Relaxed surfaces of Sb2AsTe (R-3m)

Miller indices refer to the conventional cell with roughly a = 4.4 Å, c = 20.4 Å. A slab's termination, or an adsorbate's site, needn't be the most stable one. Unless it was free, the lattice is the bulk crystal's, which may come from another functional.

A (10-14) slab (3 As, 6 Sb and 3 Te atoms), relaxed in RPBE:
12
Lattice="4.3428 0 0 0 8.6831 0 0 0 20.6422" pbc="T T F"
Te 2.171 1.961 7.148
Sb 0 4.617 7.253
Sb 0 0.006 7.402
As 2.171 6.362 7.378
Sb 2.171 6.669 10.13
As 0 0 10.321
Te 0 4.342 10.321
Sb 2.171 2.014 10.512
Sb 0 8.677 13.24
As 2.171 2.321 13.264
Sb 0 4.067 13.389
Te 2.171 6.722 13.495

A (10-14) slab with H added as an adsorbate (6 As, 1 H, 12 Sb and 6 Te atoms), relaxed in RPBE with the first 14 atoms held:
25
Lattice="-8.6855 0 0 -4.3428 -8.6831 0 0 0 20.6422" pbc="T T F"
Te -10.857 -6.722 5.898
Te -6.514 -6.722 5.898
Sb -8.686 -4.067 6.003
Sb -4.343 -4.067 6.003
As -6.514 -2.321 6.128
As -2.171 -2.321 6.128
Sb -8.686 -8.677 6.152
Sb -4.343 -8.677 6.152
Sb -6.514 -2.014 8.88
Sb -2.171 -2.014 8.88
Te -8.686 -4.342 9.071
Te -4.343 -4.342 9.071
As -4.343 0 9.071
As 0 0 9.071
Sb -10.903 -6.702 9.261
Sb -6.471 -6.705 9.262
Sb -8.685 -8.412 12.032
As -10.816 -6.627 12.008
As -6.556 -6.626 12.01
Sb -8.684 -4.248 12.215
Sb -4.343 -4.243 12.248
Te -6.492 -2.302 12.329
Te -2.191 -2.305 12.329
Sb -4.343 -8.229 12.559
H -4.344 -7.78 14.249

A (10-14) slab with H added as an adsorbate (6 As, 1 H, 12 Sb and 6 Te atoms), relaxed in RPBE with the first 14 atoms held:
25
Lattice="-8.6855 0 0 -4.3428 -8.6831 0 0 0 20.6422" pbc="T T F"
Te -10.857 -6.722 5.898
Te -6.514 -6.722 5.898
Sb -8.686 -4.067 6.003
Sb -4.343 -4.067 6.003
As -6.514 -2.321 6.128
As -2.171 -2.321 6.128
Sb -8.686 -8.677 6.152
Sb -4.343 -8.677 6.152
Sb -6.514 -2.014 8.88
Sb -2.171 -2.014 8.88
Te -8.686 -4.342 9.071
Te -4.343 -4.342 9.071
As -4.343 0 9.071
As 0 0 9.071
Sb -10.827 -6.738 9.33
Sb -6.533 -6.65 9.254
H -8.509 -8.663 11.313
Sb -4.565 -8.576 12.011
As -6.405 -6.489 12.008
As -10.823 -6.491 12.073
Sb -8.935 -4.469 12.223
Sb -4.612 -4.455 12.188
Te -2.041 -2.174 12.222
Te -6.467 -2.123 12.363
Sb -9.106 -8.499 12.957

A (10-14) slab with OH added as an adsorbate (6 As, 1 H, 1 O, 12 Sb and 6 Te atoms), relaxed in RPBE with the first 14 atoms held:
26
Lattice="-8.6855 0 0 -4.3428 -8.6831 0 0 0 20.6422" pbc="T T F"
Te -10.857 -6.722 5.898
Te -6.514 -6.722 5.898
Sb -8.686 -4.067 6.003
Sb -4.343 -4.067 6.003
As -6.514 -2.321 6.128
As -2.171 -2.321 6.128
Sb -8.686 -8.677 6.152
Sb -4.343 -8.677 6.152
Sb -6.514 -2.014 8.88
Sb -2.171 -2.014 8.88
Te -8.686 -4.342 9.071
Te -4.343 -4.342 9.071
As -4.343 0 9.071
As 0 0 9.071
Sb -10.883 -6.691 9.242
Sb -6.468 -6.692 9.245
Sb -8.688 -8.398 12.028
As -10.794 -6.609 11.985
As -6.544 -6.614 11.992
Sb -8.714 -4.267 12.202
Sb -4.365 -4.242 12.246
Te -6.501 -2.296 12.329
Te -2.193 -2.308 12.311
Sb -4.359 -8.243 12.475
O -4.483 -7.869 14.466
H -12.55 -8.446 14.947

A (10-14) slab (6 As, 12 Sb and 6 Te atoms), relaxed in RPBE with the first 14 atoms held:
24
Lattice="-8.6855 0 0 -4.3428 -8.6831 0 0 0 20.6422" pbc="T T F"
Te -10.857 -6.722 5.898
Te -6.514 -6.722 5.898
Sb -8.686 -4.067 6.003
Sb -4.343 -4.067 6.003
As -6.514 -2.321 6.128
As -2.171 -2.321 6.128
Sb -8.686 -8.677 6.152
Sb -4.343 -8.677 6.152
Sb -6.514 -2.014 8.88
Sb -2.171 -2.014 8.88
Te -8.686 -4.342 9.071
Te -4.343 -4.342 9.071
As -4.343 0 9.071
As 0 0 9.071
Sb -10.857 -6.662 9.195
Sb -6.514 -6.664 9.197
Sb -8.697 -8.372 12.002
Sb -4.354 -8.384 12.002
As -10.859 -6.645 11.951
As -6.514 -6.646 11.953
Sb -8.694 -4.266 12.223
Sb -4.349 -4.268 12.21
Te -6.511 -2.308 12.356
Te -2.171 -2.306 12.355

A (10-17) slab (14 As, 28 Sb and 14 Te atoms), relaxed in r2SCAN+rVV10:
56
Lattice="8.4902 0 0 -2.1225 11.0763 0 0 0 30.5602" pbc="T T F"
Te 0.047 6.965 7.289
Sb 2.168 5.071 7.731
Sb 6.035 5.698 7.841
As 0.441 2.993 8.188
As 4.449 2.678 8.372
Sb 2.298 1.087 8.58
Sb 6.458 0.97 8.871
Te 2.554 9.628 9.18
Te -1.825 9.52 9.551
Sb 4.561 7.52 9.741
Sb 0.352 7.688 10.232
As 2.299 5.456 10.41
As 6.601 5.434 10.453
Sb 0.215 3.647 10.796
Sb 4.436 3.717 10.837
Te 2.206 1.262 11.648
Te 6.469 1.298 11.731
Sb -1.94 10.256 12.412
Sb 2.31 10.302 12.4
As 4.291 8.24 12.952
As 0.038 8.245 13.051
Sb 2.196 6.386 13.427
Sb 6.496 6.417 13.46
Te 0.015 4.077 14.202
Te 4.221 4.079 14.236
Sb 2.079 1.872 14.742
Sb 6.37 1.964 15.027
As 2.146 11.047 15.093
As 8.467 0.03 15.467
Sb 4.243 9.112 15.533
Sb 0.044 9.204 15.819
Te 6.392 6.998 16.324
Te 2.108 6.999 16.358
Sb -0.073 4.691 17.134
Sb 4.117 4.659 17.101
As 2.085 2.831 17.509
As 6.322 2.836 17.608
Sb 4.063 0.82 18.148
Sb 8.303 0.774 18.16
Te 4.144 9.778 18.829
Te -0.083 9.815 18.912
Sb 6.176 7.359 19.724
Sb 1.907 7.429 19.764
As 4.012 5.642 20.107
As -0.177 5.62 20.15
Sb 1.771 3.389 20.328
Sb 6.052 3.557 20.819
Te 3.947 1.557 21.009
Te 8.058 1.448 21.38
Sb 4.154 10.106 21.69
Sb -0.176 9.989 21.98
As 6.164 8.398 22.189
As 1.682 8.083 22.372
Sb 4.578 5.378 22.719
Sb -0.046 6.006 22.829
Te 2.076 4.111 23.272
